Relaxed surfaces of YCuTe2 (P3m1)

Miller indices refer to the conventional cell with roughly a = 4.3 Å, c = 6.9 Å. A slab's termination, or an adsorbate's site, needn't be the most stable one. Unless it was free, the lattice is the bulk crystal's, which may come from another functional.

A (11-20) slab (7 Cu, 14 Te and 7 Y atoms), relaxed in r2SCAN+rVV10:
28
Lattice="6.8615 0 0 0 7.4942 0 0 0 28.2803" pbc="T T F"
Te 5.195 6.105 7.387
Te 1.671 1.314 7.53
Y 6.759 3.687 7.997
Cu 2.907 6.722 8.276
Y 6.752 7.429 9.647
Cu 2.369 2.433 9.724
Te 1.841 4.991 9.845
Te 4.988 2.412 9.893
Te 5.071 6.236 11.944
Te 1.741 1.227 11.955
Y 6.737 3.725 12.037
Cu 2.481 6.255 12.024
Cu 2.397 2.442 14.14
Te 5.008 2.457 14.14
Te 1.796 4.965 14.14
Y 6.748 7.47 14.14
Y 6.737 3.725 16.244
Te 1.741 1.227 16.325
Te 5.071 6.236 16.337
Cu 2.481 6.255 16.257
Te 4.988 2.412 18.387
Te 1.841 4.991 18.436
Cu 2.369 2.433 18.557
Y 6.752 7.429 18.633
Cu 2.907 6.722 20.004
Y 6.759 3.687 20.284
Te 1.671 1.314 20.75
Te 5.195 6.105 20.893

A (01-12) slab (6 Cu, 12 Te and 6 Y atoms), relaxed in r2SCAN+rVV10 with the first 8 atoms held:
24
Lattice="4.3268 0 0 0 10.1609 0 0 0 28.9205" pbc="T T F"
Te 2.163 7.673 12.711
Cu 0 9.042 13.066
Y 0 5.469 13.269
Te 2.163 3.4 13.679
Te 0 0.276 15.241
Cu 2.163 1.644 15.596
Y 2.163 8.232 15.8
Te 0 6.163 16.21
Te 2.163 2.054 7.593
Te 2.163 7.961 8.347
Y 0 9.963 8.422
Cu 0 3.009 8.526
Te 0 4.965 10.155
Cu 2.163 6.414 10.412
Y 2.163 2.765 10.753
Te 0 0.689 11.23
Te 2.163 3.074 17.712
Cu 0 4.553 18.261
Y 0 0.822 18.361
Te 2.163 8.92 18.745
Cu 2.163 6.569 19.657
Y 2.163 3.481 20.641
Te 0 5.705 20.594
Te 0 1.509 21.292

A (01-12) slab (8 Cu, 16 Te and 8 Y atoms), relaxed in r2SCAN+rVV10 with the first 8 atoms held:
32
Lattice="4.3268 0 0 0 10.1609 0 0 0 33.9812" pbc="T T F"
Te 0 0.276 15.241
Cu 2.163 1.644 15.596
Y 2.163 8.232 15.8
Te 0 6.163 16.21
Te 2.163 3.04 17.771
Cu 0 4.408 18.127
Y 0 0.835 18.33
Te 2.163 8.927 18.74
Te 2.163 2.025 7.622
Te 2.163 7.942 8.335
Y 0 9.942 8.453
Cu 0 2.975 8.553
Te 0 4.945 10.157
Cu 2.163 6.388 10.392
Y 2.163 2.749 10.789
Te 0 0.67 11.265
Te 2.163 7.666 12.676
Cu 0 8.997 13.113
Y 0 5.491 13.258
Te 2.163 3.434 13.711
Te 0 5.793 20.31
Cu 2.163 7.142 20.617
Y 2.163 3.601 20.857
Te 0 1.525 21.28
Te 2.163 8.577 22.759
Cu 0 10.055 23.314
Y 0 6.339 23.429
Te 2.163 4.277 23.807
Cu 2.163 1.921 24.704
Te 0 1.058 25.644
Y 2.163 8.998 25.69
Te 0 7.029 26.356
